Relaxed crystal structures

ZrNb2 (P-3m1), relaxed in r2SCAN+D4:
{"group": "P-3m1", "cell": {"a": 4.722, "c": 3.019}, "sites": [["Zr", "1a", 0, 0, 0], ["Nb", "2d", "1/3", "2/3", 0.375]]}

TiNb2 (P-3m1), relaxed in r2SCAN+D4:
{"group": "P-3m1", "cell": {"a": 4.625, "c": 2.85}, "sites": [["Ti", "1a", 0, 0, 0], ["Nb", "2d", "1/3", "2/3", 0.3696]]}

Zr2Mo (P-3m1), relaxed in r2SCAN+D4:
{"group": "P-3m1", "cell": {"a": 4.689, "c": 3.122}, "sites": [["Mo", "1a", 0, 0, 0], ["Zr", "2d", "1/3", "2/3", 0.2837]]}

ZrTa2 (P-3m1), relaxed in r2SCAN+D4:
{"group": "P-3m1", "cell": {"a": 4.758, "c": 2.971}, "sites": [["Zr", "1a", 0, 0, 0], ["Ta", "2d", "1/3", "2/3", 0.3726]]}

HfTa2 (P-3m1), relaxed in r2SCAN+D4:
{"group": "P-3m1", "cell": {"a": 4.744, "c": 2.959}, "sites": [["Hf", "1a", 0, 0, 0], ["Ta", "2d", "1/3", "2/3", 0.3793]]}

Hf2Ta (P-3m1), relaxed in r2SCAN:
{"group": "P-3m1", "cell": {"a": 4.871, "c": 3.005}, "sites": [["Ta", "1a", 0, 0, 0], ["Hf", "2d", "1/3", "2/3", 0.2876]]}

Nb2V (P-3m1), relaxed in r2SCAN+D4:
{"group": "P-3m1", "cell": {"a": 4.522, "c": 2.83}, "sites": [["V", "1a", 0, 0, 0], ["Nb", "2d", "1/3", "2/3", 0.3434]]}

ScNb2 (P-3m1), relaxed in r2SCAN:
{"group": "P-3m1", "cell": {"a": 4.8, "c": 2.929}, "sites": [["Sc", "1a", 0, 0, 0], ["Nb", "2d", "1/3", "2/3", 0.4109]]}

Hf2Nb (P-3m1), relaxed in r2SCAN:
{"group": "P-3m1", "cell": {"a": 4.857, "c": 3.03}, "sites": [["Nb", "1a", 0, 0, 0], ["Hf", "2d", "1/3", "2/3", 0.2782]]}

TiTa2 (P-3m1), relaxed in r2SCAN+D4:
{"group": "P-3m1", "cell": {"a": 4.626, "c": 2.862}, "sites": [["Ti", "1a", 0, 0, 0], ["Ta", "2d", "1/3", "2/3", 0.35]]}

ZrNb2 (P63/mmc), relaxed in r2SCAN+D4:
{"group": "P6_3/mmc", "cell": {"a": 5.57, "c": 8.909}, "sites": [["Zr", "4f", "1/3", "2/3", 0.0634], ["Nb", "2a", 0, 0, 0], ["Nb", "6h", 0.8287, 0.6574, 0.25]]}

ZrNb2 (Fd-3m), relaxed in r2SCAN+D4:
{"group": "Fd-3m", "origin": 2, "cell": {"a": 7.837}, "sites": [["Zr", "8a", 0.125, 0.125, 0.125], ["Nb", "16d", 0.5, 0.5, 0.5]]}

ZrNb2 (P4/nmm), relaxed in r2SCAN+D4:
{"group": "P4/nmm", "origin": 2, "cell": {"a": 3.351, "c": 10.467}, "sites": [["Zr", "2c", 0.25, 0.25, 0.1011], ["Nb", "2c", 0.25, 0.25, 0.7264], ["Nb", "2c", 0.25, 0.25, 0.42]]}
